Relaxed point defects in La4TeO5 (I-4)

Each is one defect in a periodic cell, named by the atoms that it adds and removes. Nearby atoms may have rearranged, and its site needn't be the most stable one. Unless it was free, the lattice is the bulk crystal's, which may come from another functional.

One O vacancy (La20O24Te5, charge +2), loosely relaxed in r2SCAN:
49
Lattice="0 9.8604 0 -9.8604 0 0 -4.9302 4.9302 10.2869" pbc="T T T"
Te -0.05 0.032 0.019
La -2.197 4.061 0.173
La -7.74 5.866 0.167
O -3.478 2.02 0.256
O -6.462 7.904 0.253
O -9.899 4.957 1.043
O -6.992 1.606 1.898
La -9.067 2.846 1.905
La -10.73 7.067 1.908
O -2.949 8.311 1.904
Te -4.973 4.957 2.084
La -7.121 9.031 2.208
La -2.823 10.753 2.212
O -1.61 2.973 2.3
O -8.328 6.945 2.296
O -4.971 9.888 3.051
La -5.893 2.135 3.946
La -4.068 7.792 3.942
O -8.205 3.575 4.045
O -11.549 6.328 4.047
Te -9.906 9.892 4.124
La -2.372 4.025 4.241
La -7.576 5.903 4.245
O -6.412 7.927 4.378
O -3.538 11.858 4.38
O -3.002 8.455 5.935
O -6.943 11.325 5.943
La -10.833 7.295 6.079
La -8.967 12.487 6.075
Te -4.971 4.96 6.197
O -11.292 3.268 6.279
O -8.507 6.655 6.286
La -7.082 8.971 6.386
La -12.722 10.811 6.381
O -4.971 9.889 7.267
O -11.886 6.533 8.021
O -7.912 13.252 8.02
La -4.109 7.747 8.109
La -5.833 12.032 8.113
Te -9.903 9.891 8.244
La -12.01 4.13 8.418
La -7.789 5.792 8.425
O -6.545 7.869 8.429
O -13.257 11.915 8.423
O -9.902 4.962 9.276
O -12.841 8.397 10.072
O -6.96 11.384 10.071
La -8.996 12.667 10.149
La -10.804 7.117 10.153

One Te vacancy (La20O25Te4, charge +2), loosely relaxed in r2SCAN:
49
Lattice="0 9.8604 0 -9.8604 0 0 -4.9302 4.9302 10.2869" pbc="T T T"
O -3.392 1.955 0.23
La -2.148 4.033 0.19
La -7.712 5.826 0.186
O -6.47 7.904 0.223
O -9.861 4.925 1.066
O -6.992 1.432 1.739
O -2.864 8.418 1.738
La -8.961 2.851 1.915
La -10.756 7.006 1.911
Te -4.925 4.932 2.091
O -1.514 2.927 2.281
O -8.341 6.925 2.279
La -7.001 8.935 2.274
La -2.852 10.779 2.276
O -4.929 9.86 3.101
La -5.845 2.123 3.922
O -7.852 3.429 3.862
O -2.005 6.427 3.865
La -4.011 7.732 3.921
Te -9.858 9.863 3.874
La -2.147 4.039 4.294
La -7.708 5.823 4.295
O -6.4 7.844 4.384
O -3.458 11.879 4.381
O -9.857 4.929 5.137
O -2.908 8.393 5.892
O -6.945 11.328 5.89
La -10.753 7.079 5.981
La -8.963 12.641 5.978
Te -4.921 4.919 6.405
O -8.359 6.935 6.412
La -7.051 8.94 6.353
La -12.666 10.778 6.352
O -11.356 12.783 6.409
O -4.93 9.859 7.179
O -11.857 6.449 7.996
La -4.008 7.787 7.998
La -5.85 11.935 7.992
O -7.863 13.272 7.989
Te -9.855 9.864 8.174
La -11.939 4.037 8.359
La -7.779 5.824 8.363
O -6.366 7.793 8.542
O -13.354 11.93 8.536
O -9.859 4.927 9.211
O -12.832 8.324 10.047
O -6.881 11.4 10.043
La -10.756 7.076 10.09
La -8.966 12.637 10.085

One Te vacancy (La20O25Te4, charge +1, atomic moments summing to 0.2 μB), loosely relaxed in r2SCAN:
49
Lattice="0 9.8604 0 -9.8604 0 0 -4.9302 4.9302 10.2869" pbc="T T T"
O -3.411 1.972 0.237
La -2.138 4.029 0.19
La -7.721 5.833 0.189
O -6.447 7.887 0.231
O -9.86 4.926 1.066
O -6.95 1.469 1.768
O -2.903 8.382 1.774
La -8.98 2.796 1.876
La -10.741 7.057 1.874
Te -4.926 4.919 2.077
O -1.521 2.933 2.296
O -8.336 6.922 2.294
La -7.031 8.954 2.252
La -2.825 10.764 2.256
O -4.929 9.859 3.095
O -7.874 3.416 3.847
La -5.836 2.136 3.918
O -1.986 6.434 3.852
La -4.022 7.722 3.922
Te -9.854 9.866 3.974
La -2.146 4.044 4.3
La -7.708 5.816 4.296
O -6.416 7.853 4.371
O -3.441 11.868 4.373
O -9.855 4.929 5.138
O -2.92 8.375 5.9
O -6.932 11.347 5.901
La -10.745 7.077 5.977
La -8.97 12.64 5.977
Te -4.927 4.923 6.299
O -8.349 6.918 6.423
La -7.06 8.949 6.352
La -12.655 10.768 6.351
O -11.367 12.803 6.422
O -4.928 9.856 7.185
O -11.852 6.453 7.977
La -4.023 7.754 8.02
La -5.835 11.961 8.015
O -7.866 13.272 7.977
Te -9.855 9.869 8.19
La -11.987 4.047 8.399
La -7.731 5.812 8.4
O -6.401 7.833 8.51
O -13.32 11.89 8.504
O -9.861 4.93 9.214
O -12.816 8.343 10.042
O -6.9 11.379 10.041
La -10.759 7.071 10.084
La -8.959 12.649 10.083

One La vacancy (La19O25Te5, charge -3), loosely relaxed in r2SCAN:
49
Lattice="0 9.8604 0 -9.8604 0 0 -4.9302 4.9302 10.2869" pbc="T T T"
Te -0.025 9.833 0.002
La -2.184 3.997 0.227
O -3.476 1.942 0.269
O -6.314 8.21 0.269
O -10.228 4.845 1.494
O -6.869 1.511 1.824
La -8.954 2.859 1.844
La -10.69 7.029 1.838
O -3 8.301 1.772
Te -4.886 4.942 2.042
La -7.099 8.934 2.234
La -2.818 10.692 2.25
O -1.532 2.722 2.311
O -8.525 7.116 2.629
O -4.917 9.87 3.173
La -5.786 2.155 3.915
O -7.834 3.42 3.876
O -1.977 6.456 3.915
La -4.03 7.698 3.932
La -2.045 4.036 4.197
Te -9.872 9.951 4.169
La -7.704 5.826 4.259
O -6.387 7.866 4.388
O -3.41 11.893 4.385
O -9.824 4.938 5.131
O -2.908 8.368 5.9
O -6.889 11.363 5.895
La -10.733 7.07 5.967
La -8.93 12.676 5.981
Te -4.913 4.966 6.144
O -8.323 6.92 6.39
La -7.052 8.974 6.355
La -12.607 10.788 6.363
O -11.274 12.818 6.376
O -4.932 9.833 7.171
O -11.866 6.437 7.937
La -4.042 7.743 8.038
O -7.835 13.252 7.989
La -5.775 11.961 8.05
O -13.374 12.081 8.095
Te -9.837 9.84 8.22
La -7.714 5.809 8.399
La -12.028 13.881 8.41
O -6.452 7.88 8.492
O -9.791 5.005 9.053
O -12.967 8.115 10.045
O -6.91 11.291 10.012
La -10.818 7.062 10.073
La -8.998 12.613 10.073

One interstitial O atom (La20O26Te5, charge -2), relaxed in r2SCAN:
51
Lattice="0 9.8604 0 -9.8604 0 0 -4.9302 4.9302 10.2869" pbc="T T T"
Te -9.827 0.071 0.039
La -7.699 5.833 0.123
O -6.509 7.894 0.078
O -3.421 2.062 0.162
La -2.195 4.133 0.191
O -9.856 4.987 0.957
O -4.986 9.854 1.347
La -8.983 2.858 1.93
La -10.728 7.163 1.906
O -2.813 8.429 2.027
O -6.995 1.591 2.106
Te -4.946 5.067 2.076
La -7.044 9.021 2.16
O -1.519 3.028 2.267
O -8.317 6.947 2.257
La -2.942 10.802 2.311
La -5.875 2.346 4.047
O -7.925 3.582 3.954
O -11.705 6.532 3.973
La -3.95 7.747 4.063
O -3.544 2.463 4.249
Te -9.875 9.949 4.16
O -4.293 9.958 4.22
La -2.069 4.152 4.28
La -7.725 5.959 4.307
O -6.444 8.018 4.257
O -9.803 5.026 5.351
O -6.912 11.49 6.005
O -12.734 8.341 6.129
La -3.007 10.742 6.132
La -9.003 12.765 6.12
Te -4.948 5.058 6.199
La -10.695 7.132 6.168
La -6.972 9.084 6.328
O -11.417 12.787 6.322
O -8.255 7.069 6.397
O -4.956 9.888 7.299
O -7.764 13.391 8.04
O -11.932 6.433 8.069
La -3.996 7.776 8.179
La -5.86 12.051 8.17
La -12.063 4.02 8.292
Te -9.833 9.933 8.267
La -7.652 5.926 8.371
O -13.346 11.886 8.437
O -6.413 7.953 8.524
O -9.851 4.972 8.849
La -10.701 6.807 10.246
O -12.732 8.326 10.177
O -6.97 11.504 10.158
La -9.039 12.986 10.253

One interstitial Te atom (La20O25Te6, charge -2), loosely relaxed in r2SCAN:
51
Lattice="0 9.8604 0 -9.8604 0 0 -4.9302 4.9302 10.2869" pbc="T T T"
Te -0.02 0.044 0.015
O -3.387 1.952 0.088
La -7.753 5.777 0.116
O -6.497 7.808 0.064
La -2.151 4.04 0.209
O -9.894 4.892 1.058
O -4.994 9.864 1.227
La -0.917 7.098 1.849
La -9.014 2.754 1.882
Te -4.866 4.717 1.892
O -6.974 1.66 2.095
O -8.485 6.994 2.119
O -2.937 8.281 2.088
La -7.047 8.968 2.103
O -1.543 2.846 2.212
La -2.984 10.716 2.23
O -6.186 7.19 3.452
O -11.612 6.266 3.898
O -8.133 3.616 3.952
La -3.92 7.149 3.964
La -6.025 2.616 4.081
O -3.457 2.201 4.248
La -7.883 5.997 4.192
Te -9.872 9.911 4.177
La -11.827 3.894 4.266
Te -5.234 9.705 4.492
O -9.883 4.986 5.61
O -12.763 8.245 6.085
Te -4.954 4.963 6.196
La -10.727 7.099 6.18
O -7.012 11.642 6.187
O -8.227 7.172 6.278
La -12.808 10.707 6.325
La -9.047 12.779 6.264
O -11.452 12.67 6.379
La -7.194 9.235 6.703
O -4.995 9.907 7.633
O -11.951 6.434 8.087
La -4.053 7.716 8.13
La -5.823 12.125 8.225
O -7.775 13.391 8.186
La -12.049 4.039 8.311
La -7.74 5.883 8.305
Te -9.991 9.891 8.305
O -13.288 11.883 8.446
O -6.48 7.868 8.505
O -9.9 4.907 8.803
O -12.806 8.294 10.136
O -6.995 11.403 10.127
La -10.716 6.832 10.259
La -9.077 12.923 10.257

One interstitial Te atom (La20O25Te6, charge -1, atomic moments summing to 0.8 μB), loosely relaxed in r2SCAN:
51
Lattice="0 9.8604 0 -9.8604 0 0 -4.9302 4.9302 10.2869" pbc="T T T"
Te -0.036 0.033 0.025
O -3.408 1.98 0.114
La -7.743 5.772 0.115
O -6.508 7.826 0.052
La -2.191 4.061 0.223
O -9.902 4.902 1.035
O -4.984 9.857 1.219
La -10.733 7.082 1.837
La -9.04 2.785 1.866
Te -4.932 4.832 1.949
La -7.098 9.022 2.028
O -6.999 1.666 2.073
O -2.908 8.256 2.085
O -8.403 6.956 2.161
La -2.963 10.682 2.203
O -1.581 2.867 2.251
O -6.187 7.519 3.694
O -8.126 3.642 3.934
O -11.583 6.22 3.876
La -3.816 7.163 3.983
La -6.068 2.616 4.058
La -7.866 6.002 4.233
Te -9.853 9.886 4.174
O -3.544 2.077 4.277
La -11.885 3.859 4.294
Te -5.233 9.664 4.42
O -9.867 4.974 5.586
O -12.752 8.209 6.065
O -6.988 11.627 6.145
Te -4.948 4.972 6.166
La -10.707 7.06 6.216
O -8.223 7.144 6.307
La -12.776 10.664 6.349
La -9.04 12.777 6.257
O -11.453 12.648 6.358
La -7.186 9.216 6.683
O -4.981 9.894 7.541
O -11.971 6.419 8.098
La -4.066 7.7 8.141
La -5.822 12.11 8.21
O -7.769 13.383 8.169
La -12.05 4.023 8.298
La -7.727 5.881 8.328
Te -9.985 9.884 8.314
O -13.288 11.859 8.439
O -6.488 7.898 8.526
O -9.896 4.92 8.786
O -12.81 8.3 10.124
O -6.994 11.406 10.125
La -10.725 6.838 10.238
La -9.075 12.915 10.245

One interstitial La atom (La21O25Te5, charge +3), loosely relaxed in r2SCAN:
51
Lattice="0 9.8604 0 -9.8604 0 0 -4.9302 4.9302 10.2869" pbc="T T T"
La -2.12 4.103 0.186
La -7.699 5.907 0.182
O -6.424 7.979 0.232
O -3.418 2.024 0.255
O -9.842 4.996 1.058
O -6.879 1.702 1.825
La -8.996 2.886 1.802
Te -4.898 5.022 1.815
La -10.675 7.117 1.793
O -2.863 8.306 1.776
La -7.093 9.116 2.189
La -2.73 10.742 2.183
O -1.522 2.969 2.294
O -8.288 7.041 2.293
O -4.874 9.793 2.816
La -3.973 7.388 3.643
La -5.856 2.696 3.686
O -7.853 3.675 3.791
O -1.982 6.374 3.783
Te -9.842 9.946 4.176
La -2.055 4.006 4.28
La -7.79 6.044 4.311
O -6.469 8.175 4.51
O -3.436 11.722 4.455
O -9.86 5.017 5.115
La -4.941 9.947 5.116
O -6.695 11.481 5.748
O -3.144 8.447 5.759
La -8.837 2.949 5.936
La -10.875 7.084 5.944
Te -4.915 5.024 6.061
O -11.21 12.875 6.433
O -8.512 7.007 6.472
La -7.501 8.996 6.599
La -12.21 10.884 6.556
O -4.968 9.923 7.418
O -11.888 6.555 7.942
O -7.819 13.32 7.945
La -4.109 7.758 8.052
La -5.737 12.12 8.05
La -11.962 4.165 8.437
Te -9.858 9.947 8.417
O -13.152 11.931 8.426
La -7.735 5.844 8.453
O -6.549 7.914 8.452
O -9.857 5.009 9.189
O -12.825 8.423 10.006
O -6.867 11.429 9.983
La -10.749 7.15 10.056
La -8.942 12.731 10.056
Te -14.772 5.006 10.26

One interstitial La atom (La21O25Te5, charge +2, atomic moments summing to 0.6 μB), loosely relaxed in r2SCAN:
51
Lattice="0 9.8604 0 -9.8604 0 0 -4.9302 4.9302 10.2869" pbc="T T T"
La -2.126 4.106 0.177
La -7.705 5.911 0.174
O -6.423 7.977 0.231
O -3.42 2.036 0.25
O -9.845 5.002 1.043
O -6.895 1.698 1.807
La -8.989 2.895 1.797
La -10.694 7.116 1.792
O -2.889 8.311 1.781
Te -4.902 5.013 1.882
La -7.092 9.107 2.201
La -2.73 10.758 2.198
O -1.506 2.977 2.276
O -8.314 7.036 2.279
O -4.891 9.854 2.816
La -5.85 2.636 3.723
La -3.991 7.417 3.695
O -7.861 3.648 3.8
O -1.977 6.381 3.793
Te -9.846 9.943 4.165
La -2.058 4.006 4.278
La -7.777 6.028 4.292
O -6.468 8.117 4.423
O -3.398 11.778 4.384
O -9.851 5.013 5.125
La -4.92 9.952 5.114
O -3.099 8.404 5.839
O -6.747 11.489 5.827
La -8.842 2.934 5.953
La -10.861 7.085 5.955
Te -4.916 5.01 6.074
O -11.224 12.878 6.429
O -8.486 7.003 6.453
La -7.452 9.009 6.542
La -12.241 10.867 6.524
O -4.951 9.926 7.414
O -11.878 6.536 7.957
La -4.097 7.756 8.035
La -5.747 12.117 8.038
O -7.822 13.344 7.962
La -11.96 4.157 8.439
La -7.739 5.862 8.449
Te -9.853 9.95 8.352
O -13.156 11.929 8.434
O -6.543 7.928 8.455
O -9.855 5.011 9.198
O -12.819 8.43 10.001
O -6.877 11.433 9.992
La -10.751 7.152 10.066
La -8.945 12.731 10.066
Te -4.921 5.008 10.264

O in place of one La atom (La19O26Te5, charge -1), loosely relaxed in r2SCAN:
50
Lattice="0 9.8604 0 -9.8604 0 0 -4.9302 4.9302 10.2869" pbc="T T T"
La -2.198 3.987 0.156
O -3.473 1.936 0.288
O -6.281 8.326 0.263
O -10.009 4.821 1.081
La -10.699 7.103 1.766
O -2.897 8.437 1.798
O -6.836 1.431 1.918
La -8.809 2.742 1.892
O -1.416 2.96 2.252
La -7.092 8.88 2.269
La -2.704 10.785 2.265
Te -4.917 4.964 2.575
O -8.552 7.078 2.597
O -4.824 9.878 3.17
O -7.803 3.376 3.937
O -1.883 6.458 3.867
La -5.774 1.99 4.037
La -3.916 7.86 3.976
Te -9.821 9.963 4.181
La -11.754 4.018 4.263
La -7.787 5.84 4.26
O -3.295 11.879 4.324
O -6.362 7.875 4.379
O -9.786 4.927 5.174
Te -4.808 4.929 5.494
O -12.671 8.384 5.942
La -10.726 7.045 6.014
O -6.908 11.298 5.996
La -8.835 12.679 6.078
La -7.035 8.935 6.336
La -12.561 10.821 6.324
O -8.291 6.906 6.403
O -11.167 12.77 6.422
O -4.859 9.818 7.064
O -13.563 12.35 7.736
O -11.989 6.34 7.901
O -7.646 13.268 8.054
La -3.953 7.904 8.165
La -5.758 11.728 8.258
La -7.659 5.809 8.386
La -12.012 13.86 8.39
O -6.396 7.892 8.461
Te -9.913 9.765 8.481
O -9.749 5.03 8.878
La -10.794 6.848 10.095
O -12.791 8.027 10.15
La -8.957 12.759 10.092
Te -4.907 4.959 10.186
O -14.547 10.52 10.165
O -7.254 11.24 10.263

O in place of one La atom (La19O26Te5, charge -3), loosely relaxed in r2SCAN:
50
Lattice="0 9.8604 0 -9.8604 0 0 -4.9302 4.9302 10.2869" pbc="T T T"
O -9.497 5.8 0.027
Te -9.868 9.858 0.028
La -2.319 3.994 0.194
O -3.463 1.875 0.301
O -6.332 8.372 0.278
O -10.056 4.858 1.034
La -10.691 7.091 1.791
O -2.941 8.4 1.784
O -6.869 1.47 1.905
La -8.859 2.8 1.863
Te -4.962 4.941 2.073
O -1.468 2.995 2.282
La -7.124 8.922 2.282
La -2.748 10.752 2.296
O -8.583 7.104 2.721
O -4.845 9.897 3.192
O -7.813 3.396 3.919
O -1.951 6.447 3.877
La -3.996 7.725 3.937
La -5.763 2.132 3.995
Te -9.848 10.003 4.164
La -2.059 4.066 4.289
La -7.666 5.809 4.288
O -6.368 7.878 4.375
O -3.355 11.911 4.378
O -9.81 4.93 5.127
O -2.859 8.366 5.89
O -6.89 11.322 5.941
La -10.695 7.073 5.968
La -8.875 12.682 6.051
Te -4.897 5.01 6.179
O -8.287 6.896 6.394
La -7.036 8.955 6.354
La -12.57 10.782 6.358
O -11.224 12.805 6.41
O -4.889 9.799 7.122
O -11.867 6.435 7.911
O -13.386 12.126 7.999
La -4.002 7.786 8.088
O -7.739 13.222 8.064
Te -9.861 9.771 8.24
La -5.724 11.791 8.257
La -12.047 4.044 8.38
La -7.645 5.78 8.392
O -6.451 7.907 8.504
O -9.759 5.015 8.917
La -10.792 6.934 10.089
O -12.87 7.995 10.097
O -7.187 11.252 10.145
La -9.016 12.675 10.091

O in place of one La atom (La19O26Te5, charge -5), loosely relaxed in r2SCAN:
50
Lattice="0 9.8604 0 -9.8604 0 0 -4.9302 4.9302 10.2869" pbc="T T T"
O -6.254 8.391 0.209
O -3.521 1.868 0.269
La -2.183 3.888 0.291
La -10.532 6.98 1.692
O -3 8.246 1.758
O -6.811 1.503 1.864
La -8.903 2.804 1.886
Te -4.928 4.907 2.04
O -1.453 2.516 2.148
O -10.342 4.749 2.135
La -7.032 8.94 2.25
La -2.797 10.597 2.226
O -8.432 7.166 2.701
O -4.874 9.868 3.228
O -7.795 3.394 3.919
La -5.71 2.158 3.962
La -3.97 7.625 3.963
La -11.658 4.062 4.063
O -1.982 6.393 4.058
Te -9.804 9.946 4.149
O -3.314 2.074 4.273
La -7.678 5.825 4.276
O -6.323 7.864 4.391
O -9.723 4.964 5.244
O -6.864 11.293 5.845
O -2.857 8.375 5.868
La -10.692 7.056 6.016
Te -4.965 5.013 6.139
La -8.794 12.669 6.062
La -12.525 10.803 6.219
La -6.994 8.979 6.344
O -11.089 12.759 6.329
O -8.267 6.963 6.387
O -4.852 9.797 7.13
O -13.328 12.243 7.685
O -11.953 6.457 7.93
La -4.028 7.804 8.069
O -7.773 13.195 8.139
Te -9.895 9.745 8.211
La -11.985 4.049 8.3
La -5.602 11.829 8.311
La -7.672 5.785 8.368
O -6.457 7.921 8.517
O -9.806 5.169 8.778
La -10.825 7.007 10.061
O -12.949 8.132 10.109
O -7.246 11.035 10.128
O -14.445 11.373 10.141
La -8.988 12.489 10.087
Te -14.76 5.007 10.254

Te in place of one La atom (La19O25Te6, charge +1), loosely relaxed in r2SCAN:
50
Lattice="0 9.8604 0 -9.8604 0 0 -4.9302 4.9302 10.2869" pbc="T T T"
Te -0.048 0.06 0.004
La -2.139 4.019 0.127
O -3.396 2.001 0.206
O -6.559 7.712 0.268
Te -7.83 6.014 0.351
O -9.624 5.127 0.81
O -6.878 1.534 1.848
La -8.886 2.828 1.827
La -0.96 7.152 1.811
O -2.983 8.374 1.776
Te -4.831 4.896 2.106
O -8.316 6.93 2.061
O -1.439 3.069 2.23
La -6.996 9.059 2.235
La -2.788 10.784 2.215
O -4.915 9.868 3.125
O -1.943 6.464 3.82
O -7.824 3.447 3.891
La -4.032 7.705 3.899
La -5.788 2.173 3.974
Te -9.829 9.835 4.044
La -2.132 4.048 4.287
La -7.707 5.79 4.294
O -6.461 7.843 4.287
O -3.341 11.823 4.351
O -9.866 4.89 5.128
O -2.918 8.358 5.884
O -6.952 11.368 5.941
La -10.735 7.07 5.954
La -8.995 12.618 5.986
Te -4.948 4.877 6.194
La -7.054 8.96 6.317
La -12.64 10.698 6.348
O -8.316 6.868 6.37
O -11.429 12.778 6.528
O -4.887 9.945 7.16
O -11.808 6.39 7.927
La -4.026 7.714 8.025
O -7.948 13.274 8.015
La -5.896 11.985 8.08
Te -9.814 9.792 8.167
La -7.75 5.82 8.414
O -6.439 7.873 8.409
La -12.024 4.07 8.458
O -13.431 11.762 9.005
O -9.986 4.868 9.445
O -12.894 8.104 10.007
La -10.769 7.124 10.085
O -6.975 11.352 10.056
La -9.049 12.566 10.099

Te in place of one La atom (La19O25Te6, charge -1), loosely relaxed in r2SCAN:
50
Lattice="0 9.8604 0 -9.8604 0 0 -4.9302 4.9302 10.2869" pbc="T T T"
O -3.435 1.999 0.234
La -2.109 3.99 0.189
O -6.678 7.725 0.267
Te -8.15 6.125 0.518
O -9.846 4.952 1.344
O -6.825 1.531 1.843
La -0.986 7.173 1.816
O -3.053 8.336 1.763
La -8.891 2.815 1.86
Te -4.764 4.9 2.097
La -6.978 9.061 2.241
La -2.814 10.754 2.216
O -1.472 2.876 2.254
O -8.385 6.994 2.309
O -4.908 9.868 3.174
O -7.778 3.431 3.908
O -1.959 6.485 3.864
La -4.045 7.688 3.943
La -5.744 2.187 3.972
Te -9.805 9.859 4.049
La -2.046 4.05 4.223
La -7.699 5.794 4.297
O -6.46 7.876 4.315
O -3.35 11.878 4.329
O -9.808 4.951 5.089
La -10.722 7.102 5.937
O -2.931 8.351 5.89
O -6.869 11.347 5.928
La -8.915 12.63 5.973
Te -4.949 4.975 6.121
La -12.597 10.769 6.328
O -8.314 6.87 6.408
La -7.036 8.948 6.365
O -11.245 12.818 6.359
O -4.933 9.815 7.262
O -11.75 6.415 7.914
La -4.043 7.684 8.017
O -13.372 12.126 7.964
O -7.931 13.266 8.025
La -5.773 11.967 8.089
Te -9.814 9.797 8.169
La -12.019 4.028 8.356
La -7.768 5.794 8.448
O -6.463 7.82 8.471
O -9.939 4.84 9.487
O -12.964 8.05 10.013
La -10.793 7.127 10.07
O -6.959 11.305 10.075
La -9.071 12.516 10.08
Te -4.969 4.949 10.276

Te in place of one La atom (La19O25Te6, charge -3), loosely relaxed in r2SCAN:
50
Lattice="0 9.8604 0 -9.8604 0 0 -4.9302 4.9302 10.2869" pbc="T T T"
Te -0.004 9.818 0.001
O -3.479 1.935 0.23
La -2.124 3.96 0.245
O -6.245 8.326 0.233
O -6.84 1.504 1.843
O -3.024 8.264 1.79
La -10.686 7.033 1.872
La -8.965 2.715 1.988
O -10.45 4.809 2.012
Te -4.843 4.898 2.067
O -1.481 2.546 2.187
La -7.078 8.923 2.224
La -2.841 10.645 2.229
O -8.522 7.141 2.641
O -4.93 9.863 3.211
O -7.833 3.391 3.918
La -5.746 2.132 3.986
O -1.964 6.488 3.989
La -4.01 7.698 3.983
La -11.787 4.088 4.051
La -7.715 5.8 4.231
Te -9.855 9.949 4.169
O -6.357 7.783 4.324
O -3.349 11.905 4.318
O -9.82 4.941 5.193
O -12.68 8.387 5.925
O -6.953 11.398 5.916
La -10.693 7.065 6.024
La -8.934 12.69 6.045
Te -4.896 4.934 6.154
La -7.044 8.97 6.253
La -12.556 10.794 6.306
O -8.27 6.895 6.362
O -11.265 12.81 6.439
O -4.944 9.858 6.808
O -11.912 6.53 8.019
La -4.046 7.845 8.001
La -5.832 11.873 8.058
O -7.8 13.229 8.069
Te -9.625 9.784 8.182
O -13.381 12.091 8.196
La -11.978 4.127 8.373
La -7.668 5.821 8.375
O -6.401 7.938 8.452
O -9.794 5.098 8.901
Te -13.125 10.414 9.632
La -10.769 7.083 10.103
O -6.912 11.243 10.083
La -8.977 12.557 10.083
O -13.011 8.192 10.23

Te in place of one La atom (La19O25Te6, charge -5), loosely relaxed in r2SCAN:
50
Lattice="0 9.8604 0 -9.8604 0 0 -4.9302 4.9302 10.2869" pbc="T T T"
O -3.502 1.775 0.251
La -2.225 3.925 0.272
O -6.158 8.876 0.265
O -3.073 8.28 1.769
La -8.825 2.852 1.864
La -0.898 7.048 1.866
O -1.328 2.484 2.003
O -6.849 1.464 2.077
O -10.687 4.843 2.097
Te -4.826 4.957 2.112
La -2.731 10.639 2.249
La -7.157 8.982 2.309
O -8.681 7.273 2.84
O -4.804 9.92 3.347
O -7.777 3.466 3.922
La -5.7 2.175 4.039
La -11.752 4.128 4.026
O -2.003 6.528 4.037
La -4.014 7.752 4.044
O -3.255 2.149 4.231
La -7.712 5.853 4.24
Te -9.83 10.068 4.193
O -6.397 7.899 4.304
O -9.806 4.94 5.144
O -6.924 11.357 5.926
O -12.641 8.41 5.98
Te -4.998 5.256 6.132
La -10.682 7.028 6.054
La -8.864 12.758 6.065
La -12.559 10.814 6.231
La -7.017 8.946 6.327
O -8.244 6.906 6.373
O -11.13 12.724 6.481
O -4.917 9.771 6.924
O -3.825 12.436 7.325
O -11.971 6.287 7.839
La -3.949 7.852 8.099
La -5.774 11.783 8.127
O -7.703 13.163 8.102
Te -9.715 9.656 8.242
La -12.16 3.981 8.256
La -7.591 5.793 8.356
O -6.376 7.931 8.538
O -9.707 5.002 8.57
La -8.967 12.591 10.049
La -10.79 6.534 10.11
O -12.845 7.537 10.121
Te -13.244 10.644 10.087
O -7.048 11.186 10.131
Te -4.993 14.63 10.266

Te in place of one La atom (La19O25Te6, charge -2, atomic moments summing to 0.6 μB), relaxed in r2SCAN:
50
Lattice="0 9.8604 0 -9.8604 0 0 -4.9302 4.9302 10.2869" pbc="T T T"
O -3.485 1.917 0.234
O -6.228 8.333 0.221
La -2.148 3.95 0.272
O -3.005 8.261 1.777
O -6.858 1.485 1.865
O -10.398 4.808 1.923
La -10.682 7.036 1.877
La -8.962 2.72 1.993
Te -4.84 4.91 2.058
O -1.485 2.559 2.204
La -7.063 8.911 2.228
La -2.833 10.641 2.238
O -8.502 7.122 2.617
O -4.918 9.853 3.219
O -7.847 3.402 3.921
La -5.77 2.135 3.972
O -1.966 6.478 3.97
La -4.023 7.674 3.96
La -11.799 4.08 4.057
Te -9.851 9.938 4.188
O -3.377 2.062 4.301
La -7.722 5.818 4.252
O -6.37 7.807 4.381
O -9.824 4.954 5.193
O -2.875 8.377 5.915
O -6.971 11.402 5.937
La -10.717 7.061 6.018
La -8.948 12.712 6.04
Te -4.89 4.929 6.17
La -12.602 10.792 6.247
La -7.063 8.991 6.277
O -8.311 6.944 6.396
O -11.294 12.803 6.382
O -4.964 9.894 6.896
O -11.93 6.527 8.015
La -4.05 7.824 7.99
La -5.808 11.934 8.036
O -7.796 13.234 8.066
Te -9.837 9.809 8.249
La -11.96 4.122 8.339
O -13.281 12.032 8.27
La -7.667 5.83 8.377
O -6.422 7.96 8.474
O -9.794 5.093 8.87
Te -12.92 10.345 9.598
O -6.841 11.223 10.021
La -10.77 6.996 10.121
La -8.956 12.584 10.082
O -12.955 8.213 10.225
Te -14.77 14.767 10.276

La in place of one O atom (La21O24Te5, charge +1), loosely relaxed in r2SCAN:
50
Lattice="0 9.8604 0 -9.8604 0 0 -4.9302 4.9302 10.2869" pbc="T T T"
La -2.306 4.061 0.03
O -3.463 1.973 0.16
La -7.682 5.728 0.216
O -6.468 7.827 0.281
La -0.925 7.485 1.71
O -3.011 8.487 1.736
O -6.896 1.366 1.755
La -8.908 2.423 1.752
O -1.669 3.121 2.107
Te -4.951 4.9 2.098
La -2.884 10.862 2.202
La -7.026 8.867 2.26
O -8.422 6.739 2.35
La -10.064 4.714 2.996
O -4.946 9.852 3.116
O -1.819 6.444 3.728
La -5.897 2.08 3.943
O -7.876 3.419 3.881
La -3.953 7.752 3.886
Te -9.894 9.876 4.015
O -6.324 7.836 4.35
La -7.443 5.821 4.395
O -3.505 11.826 4.4
La -2.508 3.985 4.559
O -9.778 5.014 5.291
O -2.93 8.336 5.889
O -6.954 11.352 5.922
La -9.031 12.61 5.92
La -10.699 7.114 5.972
Te -4.989 4.916 6.308
La -7.044 8.974 6.343
O -8.285 6.959 6.378
La -12.675 10.699 6.42
O -11.468 12.817 6.462
O -4.935 9.844 7.171
O -11.848 6.42 7.924
La -4.054 7.723 8.049
O -7.902 13.258 7.96
La -5.849 11.958 8.05
Te -9.879 9.842 8.177
La -7.767 5.792 8.352
O -6.47 7.856 8.412
O -13.295 11.794 8.507
La -12.04 13.87 8.459
O -9.902 4.889 9.242
La -10.754 7.031 10.019
O -12.755 8.304 10.02
La -9.021 12.647 10.029
Te -4.946 4.98 10.114
O -6.957 11.422 10.065
